Relaxed structures from a DFT study of Mo at the Σ9 (114)[1-10] symmetric tilt grain boundary in bcc W

They can include metastable forms and reference structures, such as a clean host or a free molecule. Learned potentials proposed many of the starting structures, and made any amorphous part.

A slab (MoW135), relaxed in r2SCAN with the first 16 atoms held:
136
Lattice="8.9633 0 0 0 9.507 0 0 0 37.62" pbc="T T F"
W 1.118 1.803 18.178
W 5.6 1.803 18.178
W 3.359 6.556 18.178
W 7.84 6.556 18.178
W 3.359 2.422 19.539
W 7.84 2.422 19.539
W 1.118 7.175 19.539
W 5.6 7.175 19.539
W 1.118 4.515 19.801
W 5.6 4.515 19.801
W 3.359 9.269 19.801
W 7.84 9.269 19.801
W 1.118 1.886 20.932
W 5.6 1.886 20.932
W 3.359 6.64 20.932
W 7.84 6.64 20.932
W 3.353 2.371 6.504
W 7.835 2.371 6.504
W 1.113 7.124 6.505
W 5.594 7.124 6.505
W 1.115 0.13 7.158
W 5.597 0.13 7.158
W 3.356 4.884 7.158
W 7.838 4.884 7.158
W 1.116 2.86 7.775
W 5.598 2.86 7.775
W 3.357 7.613 7.775
W 7.839 7.613 7.775
W 3.357 0.757 8.51
W 7.838 0.757 8.51
W 1.116 5.51 8.51
W 5.598 5.51 8.51
W 3.358 3.426 9.322
W 7.84 3.426 9.322
W 1.117 8.18 9.322
W 5.599 8.18 9.322
W 1.116 1.302 10.056
W 5.598 1.302 10.056
W 3.357 6.056 10.056
W 7.839 6.056 10.056
W 1.117 3.929 10.798
W 5.599 3.929 10.798
W 3.358 8.683 10.798
W 7.839 8.683 10.798
W 3.357 1.806 11.534
W 7.839 1.806 11.534
W 1.116 6.56 11.534
W 5.598 6.56 11.534
W 3.358 4.454 12.29
W 7.839 4.454 12.29
W 1.117 9.207 12.29
W 5.599 9.207 12.29
W 1.118 2.345 13.044
W 5.599 2.345 13.044
W 3.359 7.099 13.044
W 7.84 7.099 13.044
W 3.359 0.231 13.773
W 7.841 0.231 13.773
W 1.118 4.984 13.773
W 5.6 4.984 13.773
W 3.358 2.864 14.521
W 7.84 2.864 14.521
W 1.117 7.617 14.521
W 5.599 7.617 14.521
W 1.117 0.738 15.262
W 5.599 0.738 15.262
W 3.358 5.492 15.262
W 7.839 5.492 15.262
W 1.117 3.401 16.029
W 5.599 3.401 16.029
W 3.358 8.155 16.029
W 7.839 8.155 16.029
W 3.358 1.265 16.786
W 7.839 1.265 16.786
W 1.117 6.019 16.786
W 5.598 6.019 16.786
W 3.359 3.977 17.466
W 7.841 3.977 17.466
W 1.119 8.731 17.467
W 5.6 8.731 17.467
W 3.359 4.044 21.601
W 7.84 4.044 21.601
W 1.118 8.798 21.601
W 5.6 8.797 21.601
W 3.358 1.349 22.344
W 7.84 1.349 22.344
W 1.117 6.103 22.344
W 5.599 6.102 22.343
W 1.117 3.485 23.084
W 5.598 3.485 23.084
W 3.358 8.238 23.083
W 7.839 8.238 23.084
W 1.118 0.824 23.851
W 5.599 0.824 23.851
W 3.358 5.578 23.851
W 7.84 5.578 23.851
W 3.358 2.948 24.574
W 7.84 2.948 24.574
W 1.117 7.701 24.574
W 5.599 7.701 24.574
W 3.357 0.307 25.321
W 7.839 0.307 25.322
W 1.116 5.06 25.32
W 5.598 5.061 25.32
W 1.116 2.419 26.073
W 5.597 2.419 26.071
W 3.356 7.173 26.07
W 7.839 7.173 26.07
W 3.356 4.536 26.821
W 7.838 4.536 26.821
W 1.116 9.292 26.825
W 5.597 9.29 26.821
W 3.354 1.912 27.558
W 7.839 1.912 27.558
W 1.115 6.665 27.556
W 5.596 6.665 27.555
W 1.116 4.034 28.292
W 5.598 4.035 28.288
W 3.356 8.79 28.291
W 7.839 8.79 28.291
W 1.115 1.367 29.111
W 5.596 1.366 29.098
W 3.356 6.119 29.1
W 7.837 6.119 29.1
W 3.353 3.466 29.841
W 7.842 3.466 29.842
W 1.116 8.223 29.841
W 5.597 8.217 29.841
W 3.358 0.735 30.449
W 7.832 0.735 30.449
W 1.113 5.488 30.447
W 5.594 5.489 30.452
Mo 1.113 3.014 31.134
W 5.594 2.982 31.106
W 3.356 7.732 31.108
W 7.834 7.732 31.108

A slab (MoW135), relaxed in r2SCAN with the first 16 atoms held:
136
Lattice="8.9633 0 0 0 9.507 0 0 0 37.62" pbc="T T F"
W 1.118 1.803 18.178
W 5.6 1.803 18.178
W 3.359 6.556 18.178
W 7.84 6.556 18.178
W 3.359 2.422 19.539
W 7.84 2.422 19.539
W 1.118 7.175 19.539
W 5.6 7.175 19.539
W 1.118 4.515 19.801
W 5.6 4.515 19.801
W 3.359 9.269 19.801
W 7.84 9.269 19.801
W 1.118 1.886 20.932
W 5.6 1.886 20.932
W 3.359 6.64 20.932
W 7.84 6.64 20.932
W 3.358 2.383 6.503
W 7.822 2.383 6.503
W 1.107 7.097 6.519
W 5.588 7.11 6.508
Mo 1.11 0.11 7.148
W 5.592 0.127 7.159
W 3.349 4.887 7.157
W 7.836 4.887 7.157
W 1.112 2.861 7.772
W 5.594 2.855 7.778
W 3.36 7.601 7.787
W 7.827 7.601 7.787
W 3.349 0.752 8.502
W 7.838 0.752 8.502
W 1.112 5.503 8.518
W 5.593 5.503 8.514
W 3.353 3.42 9.323
W 7.837 3.42 9.323
W 1.113 8.177 9.314
W 5.595 8.175 9.322
W 1.112 1.296 10.052
W 5.594 1.296 10.053
W 3.353 6.05 10.059
W 7.834 6.05 10.059
W 1.113 3.922 10.799
W 5.595 3.923 10.799
W 3.352 8.679 10.797
W 7.837 8.679 10.797
W 3.353 1.801 11.532
W 7.836 1.801 11.532
W 1.113 6.556 11.534
W 5.594 6.556 11.536
W 3.355 4.449 12.292
W 7.836 4.449 12.292
W 1.113 9.204 12.287
W 5.595 9.203 12.29
W 1.115 2.341 13.044
W 5.596 2.341 13.044
W 3.355 7.096 13.044
W 7.837 7.096 13.044
W 3.356 0.227 13.773
W 7.838 0.227 13.773
W 1.115 4.981 13.773
W 5.597 4.98 13.773
W 3.356 2.861 14.52
W 7.837 2.86 14.52
W 1.115 7.614 14.521
W 5.596 7.614 14.521
W 1.115 0.736 15.261
W 5.596 0.736 15.262
W 3.355 5.489 15.263
W 7.837 5.489 15.263
W 1.115 3.399 16.028
W 5.597 3.399 16.028
W 3.356 8.153 16.028
W 7.837 8.153 16.028
W 3.356 1.264 16.787
W 7.838 1.264 16.787
W 1.115 6.017 16.786
W 5.597 6.017 16.786
W 3.358 3.976 17.466
W 7.84 3.976 17.466
W 1.117 8.73 17.466
W 5.599 8.73 17.466
W 3.359 4.044 21.601
W 7.841 4.044 21.601
W 1.118 8.797 21.601
W 5.6 8.797 21.601
W 3.358 1.349 22.344
W 7.84 1.349 22.344
W 1.117 6.102 22.344
W 5.599 6.102 22.344
W 1.117 3.484 23.084
W 5.599 3.484 23.084
W 3.358 8.238 23.084
W 7.84 8.238 23.084
W 1.118 0.824 23.851
W 5.6 0.824 23.851
W 3.359 5.577 23.851
W 7.84 5.577 23.851
W 3.359 2.948 24.574
W 7.84 2.948 24.574
W 1.118 7.701 24.574
W 5.599 7.701 24.574
W 3.358 0.307 25.321
W 7.839 0.307 25.321
W 1.117 5.061 25.321
W 5.599 5.061 25.321
W 1.116 2.419 26.072
W 5.598 2.419 26.072
W 3.357 7.172 26.072
W 7.839 7.172 26.072
W 3.357 4.536 26.822
W 7.839 4.536 26.822
W 1.117 9.289 26.822
W 5.598 9.289 26.822
W 3.357 1.911 27.557
W 7.838 1.911 27.557
W 1.116 6.665 27.557
W 5.598 6.665 27.557
W 1.117 4.036 28.291
W 5.598 4.036 28.291
W 3.358 8.789 28.291
W 7.839 8.789 28.291
W 1.116 1.365 29.102
W 5.598 1.365 29.102
W 3.357 6.119 29.102
W 7.838 6.119 29.102
W 3.357 3.466 29.842
W 7.839 3.466 29.842
W 1.116 8.219 29.842
W 5.598 8.219 29.842
W 3.355 0.737 30.455
W 7.837 0.737 30.455
W 1.114 5.491 30.455
W 5.596 5.491 30.455
W 1.114 2.981 31.11
W 5.596 2.98 31.11
W 3.355 7.734 31.11
W 7.836 7.734 31.11

A slab (MoW136), relaxed in r2SCAN with the first 16 atoms held:
137
Lattice="8.9633 0 0 0 9.507 0 0 0 37.62" pbc="T T F"
W 1.118 1.803 18.178
W 5.6 1.803 18.178
W 3.359 6.556 18.178
W 7.84 6.556 18.178
W 3.359 2.422 19.539
W 7.84 2.422 19.539
W 1.118 7.175 19.539
W 5.6 7.175 19.539
W 1.118 4.515 19.801
W 5.6 4.515 19.801
W 3.359 9.269 19.801
W 7.84 9.269 19.801
W 1.118 1.886 20.932
W 5.6 1.886 20.932
W 3.359 6.64 20.932
W 7.84 6.64 20.932
Mo 1.113 4.438 5.76
W 3.379 2.411 6.492
W 7.803 2.417 6.493
W 1.109 6.973 6.488
W 5.586 7.038 6.497
W 3.317 4.918 7.093
W 7.869 4.919 7.093
W 1.112 0.115 7.173
W 5.59 0.106 7.155
W 1.112 2.835 7.769
W 5.593 2.872 7.768
W 3.359 7.593 7.782
W 7.825 7.593 7.782
W 3.357 0.745 8.504
W 7.831 0.745 8.502
W 5.593 5.515 8.535
W 1.112 5.505 8.568
W 3.354 3.41 9.325
W 7.835 3.41 9.326
W 1.112 8.168 9.304
W 5.595 8.173 9.312
W 1.112 1.284 10.078
W 5.593 1.291 10.05
W 3.361 6.043 10.054
W 7.827 6.043 10.054
W 1.113 3.909 10.806
W 5.595 3.915 10.797
W 3.358 8.675 10.791
W 7.832 8.675 10.791
W 3.357 1.797 11.533
W 7.831 1.797 11.532
W 1.113 6.552 11.548
W 5.595 6.555 11.545
W 3.353 4.446 12.293
W 7.838 4.445 12.293
W 1.114 9.202 12.282
W 5.595 9.198 12.288
W 1.115 2.341 13.048
W 5.596 2.337 13.04
W 3.354 7.091 13.045
W 7.839 7.091 13.044
W 3.355 0.223 13.772
W 7.839 0.223 13.772
W 1.115 4.977 13.779
W 5.597 4.978 13.777
W 3.356 2.857 14.521
W 7.837 2.857 14.52
W 1.115 7.611 14.525
W 5.596 7.613 14.525
W 1.115 0.732 15.261
W 5.597 0.734 15.262
W 3.356 5.488 15.264
W 7.837 5.488 15.263
W 1.115 3.398 16.03
W 5.597 3.398 16.027
W 3.358 8.152 16.03
W 7.837 8.151 16.03
W 3.357 1.264 16.786
W 7.838 1.264 16.787
W 1.116 6.017 16.785
W 5.598 6.015 16.789
W 3.358 3.975 17.467
W 7.84 3.975 17.467
W 1.117 8.73 17.468
W 5.599 8.73 17.467
W 3.359 4.045 21.601
W 7.841 4.045 21.601
W 1.118 8.798 21.6
W 5.599 8.798 21.6
W 3.358 1.35 22.343
W 7.839 1.35 22.343
W 1.117 6.103 22.344
W 5.599 6.103 22.344
W 1.117 3.486 23.084
W 5.599 3.485 23.084
W 3.358 8.239 23.083
W 7.839 8.239 23.083
W 1.118 0.826 23.851
W 5.599 0.825 23.851
W 3.359 5.579 23.85
W 7.84 5.579 23.85
W 3.358 2.949 24.574
W 7.84 2.949 24.574
W 1.117 7.703 24.574
W 5.599 7.703 24.573
W 3.358 0.309 25.32
W 7.839 0.309 25.32
W 1.117 5.063 25.32
W 5.598 5.063 25.32
W 1.116 2.421 26.071
W 5.598 2.421 26.071
W 3.357 7.175 26.071
W 7.839 7.175 26.071
W 3.357 4.538 26.821
W 7.839 4.538 26.821
W 1.116 9.292 26.821
W 5.598 9.292 26.821
W 3.357 1.914 27.556
W 7.838 1.914 27.556
W 1.116 6.667 27.556
W 5.597 6.667 27.556
W 1.117 4.038 28.29
W 5.598 4.039 28.29
W 3.357 8.792 28.29
W 7.839 8.792 28.29
W 1.116 1.368 29.101
W 5.597 1.368 29.101
W 3.357 6.122 29.101
W 7.838 6.122 29.101
W 3.357 3.469 29.841
W 7.839 3.469 29.841
W 1.116 8.223 29.841
W 5.598 8.222 29.841
W 3.355 0.74 30.454
W 7.836 0.74 30.454
W 1.114 5.493 30.454
W 5.596 5.494 30.454
W 1.114 2.984 31.109
W 5.595 2.984 31.109
W 3.354 7.737 31.109
W 7.836 7.737 31.109
